Relaxed crystal structures

Mg3Sb2 (I41/acd), relaxed in r2SCAN:
{"group": "I4_1/acd", "origin": 2, "cell": {"a": 13.345, "c": 26.437}, "sites": [["Mg", "32g", 0.134, 0.3772, 0.0565], ["Mg", "32g", 0.1195, 0.637, 0.0681], ["Mg", "32g", 0.1206, 0.1228, 0.0633], ["Sb", "16d", 0, 0.25, 1], ["Sb", "16e", 0.2336, 0, 0.25], ["Sb", "32g", 0.2453, 0.2562, 0.1247]]}

Mg11Cu2Sb8 (P-1), relaxed in r2SCAN:
{"group": "P-1", "cell": {"a": 11.325, "b": 11.458, "c": 11.383, "alpha": 110.06, "beta": 108.3, "gamma": 108.79}, "sites": [["Mg", "2i", 0.5151, 0.7612, 0.5252], ["Mg", "2i", 0.5216, 0.5186, 0.7615], ["Mg", "2i", 0.7618, 0.5203, 0.5143], ["Mg", "2i", 0.986, 0.7415, 1.0047], ["Mg", "2i", 0.9979, 0.9851, 0.7417], ["Mg", "2i", 0.7696, 0.7353, 0.2593], ["Mg", "2i", 0.2583, 0.7802, 0.7498], ["Mg", "2i", 0.7382, 0.2594, 0.7677], ["Mg", "2i", 0.9879, 0.5027, 0.2453], ["Mg", "2i", 0.2443, 0.9871, 0.4973], ["Mg", "2i", 0.5015, 0.2325, 0.9794], ["Cu", "2i", 0.1497, 0.1368, 0.1353], ["Cu", "2i", 0.2603, 0.0104, 0.0061], ["Sb", "1h", 0.5, 0.5, 0.5], ["Sb", "1d", 0.5, 0, 0], ["Sb", "1c", 0, 0.5, 0], ["Sb", "1b", 0, 0, 0.5], ["Sb", "2i", 0.25, 0.2334, 0.9874], ["Sb", "2i", 0.9968, 0.2457, 0.2316], ["Sb", "2i", 0.243, 0.9893, 0.237], ["Sb", "2i", 0.7544, 0.2629, 0.5168], ["Sb", "2i", 0.5217, 0.7504, 0.2682], ["Sb", "2i", 0.2671, 0.5263, 0.7568]]}

Sb2O3 (P42/nmc), relaxed in r2SCAN:
{"group": "P4_2/nmc", "origin": 2, "cell": {"a": 7.538, "c": 5.894}, "sites": [["Sb", "8g", 0.25, 0.5001, 0.0266], ["O", "4d", 0.25, 0.25, 0.1266], ["O", "8f", 0.0564, 0.9436, 0.25]]}

Mg3Sb2 (P2/m), relaxed in r2SCAN:
{"group": "P2/m", "cell": {"a": 8.071, "b": 4.602, "c": 15.214, "beta": 101.45}, "sites": [["Mg", "1a", 0, 0, 0], ["Mg", "1e", 0.5, 0.5, 0], ["Mg", "2m", 0.7336, 0, 0.1727], ["Mg", "2n", 0.2311, 0.5, 0.177], ["Mg", "2m", 0.4642, 0, 0.3116], ["Mg", "2n", 0.9505, 0.5, 0.3043], ["Mg", "2m", 0.1756, 0, 0.4469], ["Sb", "2m", 0.3792, 0, 0.1148], ["Sb", "2n", 0.8744, 0.5, 0.1074], ["Sb", "2m", 0.8165, 0, 0.3677], ["Sb", "2n", 0.3087, 0.5, 0.3716]]}

Mg3Sb2 (P2/m), relaxed in r2SCAN:
{"group": "P2/m", "cell": {"a": 8.123, "b": 4.617, "c": 23.347, "beta": 105.24}, "sites": [["Mg", "1a", 0, 0, 0], ["Mg", "1e", 0.5, 0.5, 0], ["Mg", "2m", 0.7553, 0, 0.1135], ["Mg", "2n", 0.2538, 0.5, 0.1169], ["Mg", "2m", 0.5052, 0, 0.2067], ["Mg", "2n", 0.99, 0.5, 0.2008], ["Mg", "2m", 0.2322, 0, 0.296], ["Mg", "2m", 0.8958, 0, 0.3643], ["Mg", "2m", 0.619, 0, 0.4502], ["Mg", "2n", 0.1321, 0.5, 0.4598], ["Sb", "2m", 0.3947, 0, 0.0763], ["Sb", "2n", 0.8886, 0.5, 0.0707], ["Sb", "2m", 0.8643, 0, 0.2422], ["Sb", "2n", 0.3547, 0.5, 0.2457], ["Sb", "2m", 0.2624, 0, 0.4196], ["Sb", "2n", 0.7662, 0.5, 0.411]]}

Mg3Sb2 (C2/m), relaxed in r2SCAN:
{"group": "C2/m", "cell": {"a": 8.044, "b": 13.988, "c": 23.3, "beta": 102.81}, "sites": [["Mg", "2a", 0, 0, 0], ["Mg", "4g", 0, 0.3322, 0], ["Mg", "4i", 0.7408, 0, 0.1132], ["Mg", "8j", 0.7375, 0.3355, 0.1142], ["Mg", "4i", 0.4644, 0, 0.2016], ["Mg", "8j", 0.4564, 0.3298, 0.2031], ["Mg", "4i", 0.1746, 0, 0.2816], ["Mg", "4i", 0.8919, 0, 0.3658], ["Mg", "8j", 0.9294, 0.3326, 0.3668], ["Mg", "8j", 0.6527, 0.3409, 0.4602], ["Sb", "4i", 0.3793, 0, 0.0719], ["Sb", "8j", 0.378, 0.3317, 0.0734], ["Sb", "4i", 0.8181, 0, 0.2404], ["Sb", "8j", 0.8176, 0.3353, 0.2417], ["Sb", "4i", 0.2681, 0, 0.4054], ["Sb", "8j", 0.2876, 0.329, 0.4151]]}
